Relaxed point defects in ScB2Ni (Cmcm)

Each is one defect in a periodic cell, named by the atoms that it adds and removes. Nearby atoms may have rearranged, and its site needn't be the most stable one. Unless it was free, the lattice is the bulk crystal's, which may come from another functional.

One interstitial H atom (B28HNi14Sc14), relaxed in r2SCAN with the lattice free:
57
Lattice="-7.0573 -0.0018 3.2285 5.2914 -7.1034 3.2288 5.2951 7.1063 3.2291" pbc="T T T"
B 3.526 -4.845 2.409
Ni 1.768 -3.507 2.415
Sc -0.005 -1.381 2.416
Sc 3.518 -1.348 2.416
B -1.77 0.465 2.416
H 0.457 0.507 2.417
B 1.753 0.468 2.417
B 1.813 2.334 2.416
Ni 3.532 3.6 2.415
Sc 1.772 -5.742 4.026
Sc 5.287 -5.73 3.988
Ni 0.005 -3.589 4.033
Ni 3.536 -3.585 4.025
B -1.764 -2.243 4.029
B 1.771 -2.248 4.036
B 5.295 -2.242 4.028
B -5.259 -0.465 3.995
B -1.761 -0.445 4.031
B 5.292 -0.446 4.031
Sc -3.533 1.367 4.024
Sc 3.519 1.365 4.04
Ni -1.757 3.52 4.034
Ni 1.768 3.529 4.046
Ni 5.295 3.517 4.031
B 0.006 4.859 4.028
B 3.534 4.859 4.029
B 3.538 6.66 4.03
B 1.797 -0.463 4.067
Sc -0.01 1.375 4.071
B 0.005 -6.648 5.632
B 0.005 -4.849 5.634
B 3.53 -4.837 5.644
Ni -1.762 -3.499 5.638
Ni 1.774 -3.505 5.643
Ni 5.303 -3.513 5.643
Sc 3.537 -1.35 5.648
Sc -0.002 -1.343 5.643
Sc 7.063 -1.35 5.642
B -1.776 0.46 5.649
B 5.295 0.461 5.645
B 8.826 0.463 5.639
B 5.295 2.259 5.646
Ni 0.002 3.604 5.649
Sc -1.757 5.759 5.645
Sc 1.776 5.757 5.642
B 1.765 0.459 5.656
B -1.779 2.258 5.651
B 1.764 2.259 5.654
Ni 3.533 3.598 5.651
Ni 0.003 -3.576 7.24
B 1.768 -2.242 7.258
B 1.768 -0.446 7.261
B 5.298 -0.447 7.254
Sc -0.004 1.36 7.264
Sc 3.532 1.361 7.256
Ni 1.767 3.52 7.259
B 0.01 4.859 7.258
